Relaxed structures: amorphous SiO2/HfO2 with an oxide layer of 75% Ti and 25% Nd

Each slab has the added oxide between SiO2 below and HfO2 above. Learned potentials melted, quenched and relaxed it. DFT then relaxed only its middle, for up to 12 steps.

A slab (Hf24Nd2O111Si24Ti6), relaxed in r2SCAN:
167
Lattice="10.5 0 0 0 10.5 0 0 0 29" pbc="T T F"
O 6.755 5.609 5.435
O 3.919 6.022 5.426
O 9.316 6.219 5.443
O 10.026 8.776 5.442
O 8.464 3.611 5.61
O 1.366 6.71 5.608
O 8.96 0.891 5.824
Si 8.218 5.173 6.009
Si 10.4 7.28 6.01
O 2.693 2.35 6.122
Si 5.292 5.45 6.109
O 5.055 3.831 6.176
O 0.951 0.298 6.29
Si 9.948 10.167 6.292
Si 8.991 2.382 6.529
Si 2.692 6.386 6.46
O 4.995 1.237 6.817
Si 4.161 2.634 6.794
O 0.071 2.704 6.801
Si 1.38 1.749 6.888
O 3.12 7.67 7.354
O 5.299 9.043 7.428
O 5.401 6.365 7.476
O 2.547 5.173 7.553
O 8.339 5.241 7.628
O 10.437 7.407 7.64
O 9.418 9.768 7.79
Si 5.199 0.071 7.943
O 8.08 2.36 7.883
Si 4.609 7.704 8.011
O 3.86 3.095 8.316
O 1.715 1.569 8.451
Si 9.597 8.398 8.64
O 6.625 0.3 8.65
O 3.906 0.121 8.921
Si 3.162 4.442 8.881
O 8.208 7.57 8.909
Si 8.342 5.941 9.069
Si 7.567 1.504 9.17
Si 2.648 0.842 9.572
O 4.894 7.625 9.593
O 4.331 5.168 9.76
O 9.626 5.383 9.843
O 6.921 5.66 9.814
O 8.766 0.747 9.968
O 2.037 4.291 10.074
O 10.305 8.435 10.073
O 6.848 2.475 10.281
Si 5.459 6.237 10.305
O 1.824 10.19 10.358
O 3.235 1.818 10.73
Si 9.477 5.131 11.434
Si 8.954 0.432 11.544
Si 9.881 8.216 11.626
O 8.258 4.171 11.693
Si 1.798 4.506 11.662
Si 7.335 2.85 11.806
O 10.492 0.717 11.913
O 0.206 4.22 11.945
O 5.585 6.524 11.867
O 8.735 9.343 11.919
Si 1.264 10.219 11.874
O 9.525 6.676 12.017
Si 3.179 1.778 12.345
O 8.052 1.482 12.351
O 0.786 8.718 12.36
O 2.05 5.863 12.471
O 2.267 3.188 12.614
O 2.295 0.48 12.838
O 6.343 3.289 12.96
O 4.422 1.767 13.265
Ti 5.693 7.073 13.684
O 4.088 7.992 13.753
O 7.204 8.065 13.947
Ti 1.13 6.674 14.044
Ti 0.86 3.28 14.183
O 5.658 5.344 14.328
Si 6.595 4.059 14.377
O 8.176 4.482 14.492
O 10.137 7.539 14.503
O 9.953 2.283 14.598
O 0.351 5.013 14.616
Hf 8.558 8.61 15.313
O 2.018 2.981 15.44
O 2.159 6.991 15.426
O 7.703 0.037 15.488
Nd 4.258 1.674 15.498
Ti 3.8 8.197 15.54
O 6.247 3.088 15.641
O 10.171 10.098 15.623
O 3.537 10.011 15.681
Ti 9.215 1.074 15.847
Ti 9.182 5.255 15.784
O 5.377 7.346 15.838
O 8.144 6.683 16.092
O 8.383 4.364 17.157
O 0.109 1.694 17.328
Nd 1.579 10.169 17.276
O 2.869 1.689 17.435
O 0.217 5.09 17.354
O 2.959 8.177 17.424
O 8.065 8.727 17.365
O 8.11 1.511 17.475
O 2.812 4.969 17.512
O 0.246 8.197 17.526
O 5.523 1.449 17.553
O 5.752 5.03 17.65
Hf 6.598 6.926 17.593
Hf 6.77 3.215 17.79
Hf 1.657 3.285 17.767
O 5.599 8.709 17.804
Hf 1.62 6.67 17.867
Hf 6.844 10.326 17.955
O 8.261 6.646 18.898
Hf 9.402 4.941 19.033
Hf 9.457 8.46 19.02
Hf 4.111 1.474 19.116
Hf 9.479 1.501 19.085
Hf 4.203 5.002 19.078
Hf 4.107 8.498 19.145
O 3.062 10.225 19.16
O 8.229 3.247 19.338
O 2.999 3.264 19.341
O 8.268 10.262 19.344
O 0.329 3.269 19.423
O 2.987 6.701 19.406
O 0.252 10.259 19.409
O 5.531 3.221 19.477
O 0.283 6.655 19.53
O 5.533 6.779 19.472
O 5.582 10.389 19.594
O 4.409 1.499 21.183
O 9.659 1.504 21.181
O 4.413 5 21.184
O 9.663 5.005 21.182
O 4.415 8.505 21.186
O 9.666 8.497 21.184
O 1.684 1.498 21.377
O 6.934 1.5 21.38
O 1.688 5 21.379
O 6.938 5.001 21.378
O 1.693 8.499 21.378
O 6.94 8.498 21.379
Hf 0.57 3.25 21.664
Hf 5.82 3.25 21.667
Hf 5.824 6.749 21.668
Hf 0.572 6.75 21.668
Hf 0.573 10.247 21.664
Hf 5.821 10.248 21.668
Hf 3.155 1.498 22.766
Hf 8.405 1.5 22.765
Hf 3.155 4.997 22.767
Hf 8.407 5 22.767
Hf 3.159 8.498 22.769
Hf 8.409 8.498 22.768
O 4.447 3.249 23.136
O 9.697 3.252 23.133
O 4.45 6.747 23.137
O 9.701 6.749 23.139
O 4.45 10.25 23.141
O 9.699 10.251 23.132
O 2.006 3.247 23.194
O 7.257 3.251 23.195
O 2.009 6.749 23.197
O 7.26 6.749 23.197
O 2.008 10.247 23.193
O 7.259 10.248 23.194

A slab (Hf24Nd2O111Si24Ti6), relaxed in r2SCAN:
167
Lattice="10.5 0 0 0 10.5 0 0 0 29" pbc="T T F"
O 10.09 9.16 5.244
O 9.346 1.275 5.328
O 10.116 6.56 5.313
O 9.196 4.045 5.459
O 2.081 8.043 5.553
Si 0.441 7.893 5.825
O 7.469 5.895 5.994
Si 9.2 10.285 6.019
Si 9.087 5.543 6.104
O 4.703 9.292 6.143
O 7.614 9.796 6.116
Si 9.341 2.633 6.248
O 5.853 1.203 6.31
O 4.55 5.86 6.3
Si 3.198 8.731 6.625
Si 6.062 10.117 6.655
O 5.995 3.833 6.771
Si 6.083 5.442 6.767
O 8.076 2.392 7.228
O 0.166 2.857 7.15
O 2.293 9.936 7.219
Si 6.465 2.39 7.253
O 10.027 10.475 7.425
Si 3.392 6.002 7.501
O 0.282 7.858 7.466
O 1.754 5.787 7.568
O 9.614 5.577 7.681
O 3.493 7.612 7.778
Si 1.002 10.329 8.119
O 6.267 6.156 8.21
Si 0.398 6.431 8.277
O 6.15 9.936 8.271
O 3.85 4.76 8.471
O 1.461 1.271 8.7
Si 0.568 2.601 8.692
O 6.029 2.026 8.77
O 9.629 2.602 9.427
O 1.547 3.687 9.367
Si 6.273 0.536 9.468
O 0.902 9.555 9.624
Si 2.925 4.426 9.775
Si 6.659 6.14 9.777
O 0.145 6.642 9.807
O 7.851 0.514 9.916
O 7.271 4.718 10.324
O 5.191 6.412 10.409
O 7.67 7.288 10.398
Si 8.971 1.558 10.461
O 2.45 5.812 10.479
O 5.175 0.16 10.62
O 3.842 3.657 10.841
O 10.32 0.903 11.071
Si 1.029 6.27 11.108
Si 0.999 10.236 11.13
O 2.619 10.444 11.415
O 8.105 2.439 11.514
Si 7.381 3.865 11.702
O 0.272 5.021 11.792
Si 4.165 10.024 11.763
Si 4.905 6.883 11.921
O 4.275 8.374 11.892
Si 7.667 7.725 11.986
O 1.147 7.508 12.069
O 7.221 9.254 12.231
Si 4.351 4.061 12.336
O 5.941 3.748 12.387
O 4.083 5.681 12.646
O 6.41 6.833 12.614
O 0.42 9.779 12.627
O 8.366 4.529 12.849
O 8.956 7.4 12.931
Si 10.005 4.39 13.045
O 0.192 2.943 13.234
O 4.715 0.006 13.251
O 3.539 3.174 13.36
Ti 0.127 8.216 13.53
Ti 6.526 9.776 13.885
O 7.71 0.538 14.283
O 2.129 1.089 14.438
Nd 10.043 1.006 14.505
Hf 1.914 3.141 14.539
O 10.17 5.152 14.462
O 1.405 7.432 14.608
O 6.779 8.232 14.895
Nd 7.694 5.987 15.044
O 5.424 5.619 15.08
O 10.036 9.315 15.107
Hf 3.96 0.997 15.248
O 5.604 2.297 15.179
O 2.335 5.091 15.157
Ti 3.888 6.136 15.583
O 5.709 10.322 15.647
Ti 0.729 6.183 15.718
Ti 6.898 1.434 15.944
O 0.481 2.721 15.903
O 9.552 7.006 15.99
O 8.562 2.186 16.107
O 3.225 2.693 16.113
O 3.963 7.937 16.076
Hf 5.969 8.593 16.79
O 8.322 4.702 17.147
Hf 9.825 8.687 17.07
O 3.697 10.488 17.119
O 1.258 7.488 17.185
O 3.889 5.436 17.334
O 7.007 7.006 17.329
O 7.953 9.623 17.321
Hf 9.818 3.332 17.417
O 0.837 4.963 17.367
O 0.965 9.922 17.482
O 6.386 1.37 17.802
Hf 2.754 3.66 17.805
Ti 2.696 8.757 17.765
O 1.209 2.547 18.445
O 4.674 8.216 18.379
O 9.337 1.817 18.671
Hf 7.963 5.86 18.736
O 9.543 7.285 18.663
O 4.026 2.582 18.79
Hf 7.868 0.433 18.919
Hf 4.496 0.733 18.887
Hf 0.73 0.724 19.026
Hf 0.802 6.257 18.966
Hf 4.32 6.345 19.081
O 2.489 7.571 19.223
O 9.685 4.794 19.43
O 6.085 5.311 19.415
O 2.645 10.261 19.412
O 2.614 4.996 19.477
O 9.638 9.959 19.469
O 6.112 10.108 19.544
O 0.861 0.819 21.116
O 4.373 0.813 21.12
O 7.873 0.818 21.118
O 0.856 6.066 21.113
O 4.372 6.063 21.115
O 7.86 6.069 21.116
O 0.862 3.543 21.307
O 4.364 3.537 21.305
O 7.862 3.542 21.309
O 0.867 8.793 21.302
O 4.37 8.79 21.308
O 7.868 8.791 21.313
Hf 2.613 4.656 21.594
Hf 6.113 4.66 21.599
Hf 9.611 4.661 21.597
Hf 2.618 9.909 21.599
Hf 6.12 9.909 21.602
Hf 9.617 9.913 21.6
Hf 0.862 2.076 22.698
Hf 4.365 2.075 22.699
Hf 7.865 2.075 22.699
Hf 0.864 7.326 22.693
Hf 4.367 7.323 22.697
Hf 7.866 7.323 22.701
O 2.615 0.784 23.067
O 6.121 0.785 23.071
O 9.618 0.785 23.073
O 2.614 3.225 23.124
O 6.111 3.226 23.128
O 9.612 3.227 23.126
O 2.614 6.033 23.059
O 6.115 6.034 23.072
O 9.611 6.035 23.069
O 2.615 8.473 23.125
O 6.115 8.475 23.13
O 9.62 8.476 23.126

A slab (Hf24Nd2O111Si24Ti6), relaxed in r2SCAN:
167
Lattice="10.5 0 0 0 10.5 0 0 0 29" pbc="T T F"
O 8.869 8.301 5.291
O 10.175 5.834 5.412
O 0.759 0.532 5.549
O 6.502 7.397 5.538
O 6.655 10.052 5.541
O 0.396 3.266 5.594
O 6.299 2.237 5.678
O 8.28 4 5.693
O 0.887 8.255 5.853
Si 7.415 8.677 5.936
Si 10.03 7.358 5.979
Si 9.808 4.388 6.087
O 5.803 4.938 6.09
Si 6.811 3.659 6.284
Si 0.844 1.93 6.399
Si 6.358 0.833 6.522
Si 0.954 9.727 6.534
Si 6.037 6.415 6.734
O 2.39 1.992 6.962
O 4.859 0.7 7.238
O 2.43 9.941 7.202
O 7.738 0.859 7.421
O 4.779 7.23 7.375
O 9.678 7.114 7.542
O 10.222 1.77 7.599
O 7.6 8.695 7.578
O 10.159 9.803 7.556
Si 3.263 0.778 7.673
O 9.866 4.404 7.702
O 6.827 3.411 7.881
O 7.197 6.24 7.892
Si 9.21 0.554 8.068
Si 8.287 7.394 8.31
O 2.878 5.903 8.443
O 4.265 3.652 8.7
Si 3.914 7.117 8.719
Si 5.791 3.209 9.091
O 1.541 3.731 9.07
Si 10.459 4.137 9.202
Si 2.958 4.489 9.208
O 3.3 0.918 9.273
O 3.033 8.403 9.26
O 5.831 1.643 9.559
O 9.05 0.505 9.671
O 4.961 6.877 9.935
O 8.341 7.578 9.912
O 9.7 2.996 10.115
O 10.321 5.494 10.103
Si 4.548 0.991 10.331
O 6.293 4.157 10.275
O 4.744 9.847 10.743
Si 9.397 1.575 10.841
O 3.167 4.921 10.752
Si 3.297 8.975 10.751
O 2.193 9.987 11.323
Nd 6.462 7.956 11.367
Ti 9.442 6.291 11.497
O 4.247 1.899 11.564
O 0.134 1.007 11.714
Si 6.437 4.769 11.725
O 7.617 5.854 11.702
O 8.111 1.625 11.84
Si 3.669 6.067 11.762
O 3.438 7.704 11.775
O 5.212 5.724 12.21
O 9.771 7.914 12.313
Si 1.443 0.41 12.431
O 6.549 3.541 12.77
O 9.776 5.276 12.963
O 2.779 5.595 13.037
Si 7.447 2.196 13.213
O 2.189 1.523 13.304
Nd 4.218 2.743 13.605
O 6.49 8.1 13.633
O 1.199 9.869 13.71
O 6.339 1.291 13.937
Ti 10.366 8.547 13.939
O 8.627 2.772 14.161
Ti 8.899 4.573 14.44
Si 3.133 5.791 14.604
O 4.439 4.843 14.817
O 7.355 5.271 14.865
O 9.28 9.522 14.852
O 3.237 7.34 14.972
Ti 2.117 0.638 15.227
Si 6.26 8.143 15.2
O 3.8 1.293 15.255
O 1.888 5.108 15.377
O 0.119 7.408 15.373
O 5.301 9.405 15.691
O 0.934 1.787 15.925
O 5.987 3.048 15.979
O 9.88 4.568 15.996
Hf 5.806 0.952 16.076
Ti 5.905 4.805 16.103
O 5.527 6.954 16.107
O 7.568 8.075 16.213
O 2.38 9.776 16.447
Ti 0.781 5.978 16.534
Hf 3.621 8.208 16.734
Hf 9.385 8.688 16.782
O 7.468 0.573 17.078
Hf 10.365 2.928 17.165
O 2.13 6.889 17.489
O 4.71 5.111 17.565
O 4.702 1.068 17.68
O 7.364 5.341 17.651
O 10.087 10.309 17.667
O 10.088 7.059 17.811
O 0.907 4.555 17.975
Hf 6.581 7.282 18.076
O 8.752 2.865 18.396
O 4.808 8.017 18.357
O 7.938 8.748 18.6
O 0.918 2.178 18.72
Hf 8.042 0.225 18.927
Hf 0.997 0.127 19.181
Hf 7.792 4.356 19.319
Hf 0.954 6.902 19.325
O 1.401 8.738 19.306
Hf 4.534 4.98 19.436
Hf 4.6 1.657 19.487
O 5.968 3.438 19.501
O 3.289 3.326 19.558
Hf 1.364 3.77 19.824
O 6.351 0.631 19.942
O 6.342 5.981 19.883
O 2.866 0.645 19.966
O 9.972 5.362 20.022
O 2.555 5.681 19.97
O 9.752 0.45 20.063
O 1.054 2.013 21.634
O 4.558 2.008 21.633
O 8.062 2.012 21.638
O 1.058 7.264 21.646
O 4.56 7.259 21.643
O 8.065 7.261 21.642
O 1.061 4.736 21.842
O 4.557 4.732 21.832
O 8.062 4.735 21.837
O 1.062 9.983 21.834
O 4.563 9.981 21.828
O 8.066 9.984 21.831
Hf 2.812 0.598 22.114
Hf 6.314 0.599 22.117
Hf 9.813 0.603 22.12
Hf 6.31 5.849 22.123
Hf 2.81 5.85 22.129
Hf 9.812 5.852 22.13
Hf 1.059 3.261 23.224
Hf 4.558 3.261 23.219
Hf 8.06 3.263 23.224
Hf 1.062 8.517 23.229
Hf 4.563 8.515 23.224
Hf 8.065 8.515 23.224
O 2.808 1.967 23.585
O 6.309 1.968 23.59
O 9.81 1.97 23.595
O 6.306 4.41 23.647
O 2.812 7.222 23.6
O 6.315 7.219 23.595
O 9.811 7.223 23.604
O 2.815 9.664 23.647
O 6.313 9.661 23.645
O 2.812 4.409 23.657
O 9.809 4.412 23.656
O 9.813 9.666 23.652

A slab (Hf24Nd2O111Si24Ti6), relaxed in r2SCAN:
167
Lattice="10.5 0 0 0 10.5 0 0 0 29" pbc="T T F"
O 4.819 0.511 5.223
O 2.461 5.691 5.386
O 5.513 8.206 5.375
O 7.657 6.452 5.528
O 1.726 8.403 5.489
O 7.354 10.024 5.49
O 10.147 10.12 5.463
O 2.208 0.648 5.551
O 3.628 3.132 5.577
O 5.112 5.533 5.563
O 10.402 6.494 5.756
Si 5.764 9.775 5.818
Si 3.611 1.467 5.899
Si 3.704 4.766 5.989
Si 6.106 6.777 5.966
Si 1.471 6.856 6.024
Si 1.202 9.896 5.969
Si 8.765 9.824 6.307
Si 8.962 6.721 6.498
O 8.879 8.307 6.903
O 5.441 9.821 7.425
O 8.666 0.412 7.497
O 3.866 1.414 7.5
O 8.414 3.063 7.645
O 3.632 4.993 7.61
O 1.766 6.825 7.633
O 6.324 6.992 7.572
O 1.096 9.805 7.574
O 8.94 5.704 7.778
Si 5.03 0.634 8.316
Si 7.987 1.631 8.294
O 6.371 1.542 8.367
O 0.741 1.51 8.545
Si 3.048 6.274 8.454
Si 8.961 4.293 8.575
O 4.09 7.516 8.653
O 0.04 3.918 8.935
Si 5.623 7.041 9.004
Si 0.831 10.449 8.989
O 5.66 5.48 9.494
Si 0.929 2.723 9.552
O 4.577 0.053 9.727
O 10.046 9.772 9.686
O 2.446 3.261 9.771
O 8.308 1.622 9.906
O 2.547 5.79 9.943
O 8.443 4.738 10.018
O 2.025 10.289 10.036
O 6.277 7.896 10.217
Si 3.39 0.06 10.835
Si 2.885 4.433 10.798
Si 5.928 4.765 10.917
O 0.385 2.268 10.974
O 6.577 3.325 11.024
Nd 10.244 5.767 11.084
O 8.657 7.6 11.249
Si 7.523 2.018 11.309
O 4.371 4.438 11.412
O 0.716 7.87 11.437
Ti 9.993 9.042 11.353
O 3.454 1.479 11.575
Si 7.077 7.423 11.568
O 6.436 0.999 11.915
O 6.55 5.898 11.93
O 3.489 9.345 11.928
O 1.818 4.472 12.063
Si 10.255 1.687 12.341
O 10.234 0.076 12.417
O 8.739 2.282 12.376
O 6.888 8.279 12.919
Hf 4.873 1.781 12.983
O 9.735 5.296 13.157
O 0.75 2.379 13.45
Si 1.851 3.585 13.493
Si 3.578 9.341 13.555
O 3.386 3.231 13.787
O 6.073 3.041 13.917
O 4.263 0.237 13.994
O 4.575 8.097 14.005
Si 6.143 8.261 14.361
O 2.244 9.024 14.425
O 1.308 4.511 14.761
Nd 5.34 4.73 14.912
Ti 9.69 5.117 14.888
O 6.451 9.659 15.107
O 7.894 4.642 15.188
O 6.586 7.042 15.348
O 8.142 1.332 15.426
O 9.584 6.71 15.768
Ti 7.977 2.985 16.13
O 9.926 3.623 16.223
Ti 2.523 8.752 16.248
Ti 7.375 10.477 16.388
O 3.423 4.01 16.542
Ti 1.618 3.855 16.565
O 6.193 3.361 16.716
O 3.545 7.308 16.708
O 3.562 10.127 16.718
Hf 8.01 6.912 16.889
O 8.053 8.976 17.205
O 1.202 8.844 17.513
O 6.373 0.888 17.677
O 1.168 2.444 17.771
O 1.041 5.096 17.779
O 8.522 2.27 17.875
O 8.578 5.166 17.936
O 6.011 5.707 17.868
Hf 4.788 3.748 18.115
Hf 4.537 0.164 18.337
O 5.503 8.831 18.291
Hf 9.848 3.689 18.414
Hf 4.519 7.048 18.437
O 3.791 2.117 18.72
O 3.648 5.153 19.023
O 8.109 7.252 19.062
Hf 1.89 1.709 19.545
O 2.869 7.494 19.499
Hf 1.378 8.947 19.462
Hf 7.153 8.951 19.54
O 2.901 10.369 19.47
Hf 7.398 1.736 19.563
Hf 7.287 5.376 19.576
Hf 1.8 5.685 19.6
O 8.328 0.047 19.687
O 5.941 3.638 19.82
O 0.529 0.286 19.994
O 8.51 3.638 19.978
O 0.834 3.689 20.003
O 0.445 7.154 20.029
O 5.789 0.272 20.075
O 5.837 7.062 20.123
O 1.766 1.923 21.67
O 7.019 1.924 21.688
O 1.762 5.422 21.669
O 7.014 5.427 21.687
O 1.768 8.937 21.671
O 7.023 8.934 21.688
O 4.493 1.926 21.88
O 9.737 1.924 21.874
O 4.489 5.428 21.873
O 9.734 5.423 21.87
O 4.494 8.929 21.879
O 9.74 8.925 21.875
Hf 0.354 0.176 22.156
Hf 5.609 0.177 22.173
Hf 0.35 3.674 22.153
Hf 5.604 3.676 22.169
Hf 0.349 7.175 22.152
Hf 5.604 7.177 22.17
Hf 3.014 1.925 23.26
Hf 8.271 1.921 23.27
Hf 3.012 5.425 23.258
Hf 8.268 5.422 23.269
Hf 3.016 8.929 23.258
Hf 8.273 8.924 23.27
O 1.723 0.18 23.631
O 6.977 0.176 23.649
O 1.719 3.677 23.627
O 6.973 3.675 23.643
O 1.72 7.178 23.621
O 6.974 7.176 23.644
O 4.163 0.176 23.692
O 9.42 0.173 23.691
O 4.159 3.679 23.688
O 9.416 3.673 23.688
O 4.159 7.176 23.689
O 9.416 7.17 23.686

A slab (Hf24Nd2O111Si24Ti6), relaxed in r2SCAN:
167
Lattice="10.5 0 0 0 10.5 0 0 0 29" pbc="T T F"
O 3.032 5.545 5.221
O 3.666 2.724 5.298
O 1.016 7.548 5.255
O 10.329 9.98 5.446
O 8.821 7.913 5.522
O 6.169 8.656 5.646
O 4.324 0.111 5.682
O 1.853 0.997 5.829
O 9.912 2.078 5.942
O 6.963 6.157 5.886
Si 2.386 6.914 5.903
O 3.54 8.05 5.883
Si 10.304 8.427 5.924
Si 3.625 4.202 5.987
Si 3.38 1.358 6.149
Si 7.364 7.682 6.189
Si 4.714 9.126 6.227
Si 0.332 0.782 6.264
O 7.902 3.769 6.374
O 5.187 4.408 6.354
O 10.488 4.592 6.666
Si 6.7 4.818 6.732
Si 9.413 3.357 6.809
O 2.556 3.998 7.21
O 1.871 6.428 7.386
Si 1.29 4.928 7.622
O 10.494 8.426 7.554
O 3.558 1.579 7.756
O 7.48 7.823 7.789
O 4.841 9.188 7.828
O 0.295 0.471 7.868
O 6.757 5.049 8.343
O 9.469 2.91 8.37
Si 6.29 8.828 8.567
Si 10.331 9.633 8.643
O 6.963 10.31 8.641
O 4.723 3.605 8.97
O 0.932 4.526 9.143
Si 3.946 2.175 9.209
O 7.034 2.554 9.267
Si 6.256 3.983 9.449
O 1.389 9.453 9.381
Si 10.045 3.789 9.571
Si 6.626 1.039 9.685
O 5.007 1.123 9.892
O 9.115 5.071 9.937
O 3.015 7.297 9.885
O 9.387 9.33 9.915
O 5.701 8.186 9.967
O 2.702 2.378 10.259
Si 2.019 8.501 10.48
O 10.089 2.744 10.777
Si 4.348 7.742 10.77
O 7.528 0.623 10.926
O 6.633 4.723 10.859
Ti 8.258 5.52 11.408
Si 9.632 8.673 11.447
O 8.725 7.311 11.54
O 0.77 8.237 11.517
O 3.346 8.93 11.499
O 3.445 4.426 11.662
Si 2.658 3.019 11.767
O 4.821 6.664 11.877
Si 10.136 3.088 12.363
O 1.241 3.387 12.542
O 9.217 4.442 12.568
O 9.302 9.723 12.64
Ti 7.683 0.719 12.712
Si 4.192 5.392 12.728
O 3.36 1.969 12.779
O 6.888 2.4 12.813
O 6.259 10.142 13.126
O 9.626 1.818 13.195
O 5.255 4.45 13.506
O 3.175 6.082 13.761
Nd 2.559 8.498 13.935
Si 6.111 3.151 14.014
O 0.629 7.165 14.103
O 1.503 0.264 14.183
Ti 3.049 1.325 14.45
Hf 9.968 0.336 14.663
O 7.932 0.602 14.744
O 8.537 6.58 14.67
O 5.281 1.994 14.819
O 3.95 10.251 14.789
O 7.192 3.847 15.024
Hf 6.008 10.487 15.006
Si 9.885 7.404 15.071
Nd 1.714 5.38 15.434
O 10.039 4.044 15.488
Ti 8.511 4.936 15.55
O 9.738 8.947 15.586
O 2.703 2.723 15.655
O 2.698 7.661 16.047
O 6.382 8.76 16.005
O 10.331 1.358 16.256
O 10.299 6.694 16.514
Hf 9.809 2.855 17.394
O 8.352 4.564 17.413
O 2.822 5.264 17.452
Hf 3.156 3.1 17.572
O 4.605 9.632 17.623
O 4.914 1.801 17.661
O 7.865 2.044 17.729
O 4.971 4.168 17.663
O 8.159 9.719 17.682
O 1.085 3.679 17.768
Hf 9.729 8.328 17.833
Ti 6.43 8.55 17.762
O 1.157 9.18 17.819
Hf 3.124 8.216 17.863
O 5.075 7.213 18.193
O 7.823 7.266 18.194
Ti 6.322 2.902 18.292
O 2.661 1.442 18.73
O 10.051 1.458 18.968
Hf 4.444 5.539 19.049
Hf 4.601 0.413 19.145
Hf 1.262 5.314 19.096
O 10.193 6.709 19.069
Hf 1.142 0.181 19.177
Hf 8.164 0.511 19.17
Hf 8.407 5.585 19.166
O 2.715 6.809 19.316
O 6.379 9.603 19.525
O 9.888 4.231 19.61
O 6.516 4.487 19.561
O 9.828 9.493 19.632
O 2.971 9.577 19.648
O 6.352 1.677 19.669
O 2.966 4.114 19.662
O 1.167 0.172 21.266
O 4.674 0.174 21.261
O 8.177 0.168 21.27
O 1.163 5.42 21.266
O 4.672 5.419 21.262
O 8.169 5.418 21.266
O 4.675 8.149 21.446
O 1.167 2.895 21.455
O 4.67 2.898 21.455
O 8.168 2.891 21.455
O 1.171 8.147 21.457
O 8.177 8.144 21.457
Hf 2.918 4.015 21.748
Hf 6.421 4.016 21.749
Hf 9.916 4.014 21.748
Hf 2.924 9.267 21.744
Hf 6.428 9.267 21.744
Hf 9.924 9.267 21.755
Hf 1.169 1.431 22.847
Hf 4.671 1.432 22.844
Hf 1.168 6.681 22.846
Hf 4.671 6.684 22.839
Hf 8.17 6.679 22.848
Hf 8.17 1.43 22.85
O 2.926 0.143 23.212
O 6.422 0.143 23.213
O 9.925 0.142 23.227
O 2.919 5.395 23.212
O 6.421 5.393 23.218
O 9.918 5.39 23.218
O 2.919 2.583 23.275
O 6.419 2.584 23.279
O 9.918 2.582 23.275
O 2.925 7.834 23.269
O 6.419 7.834 23.27
O 9.921 7.832 23.282
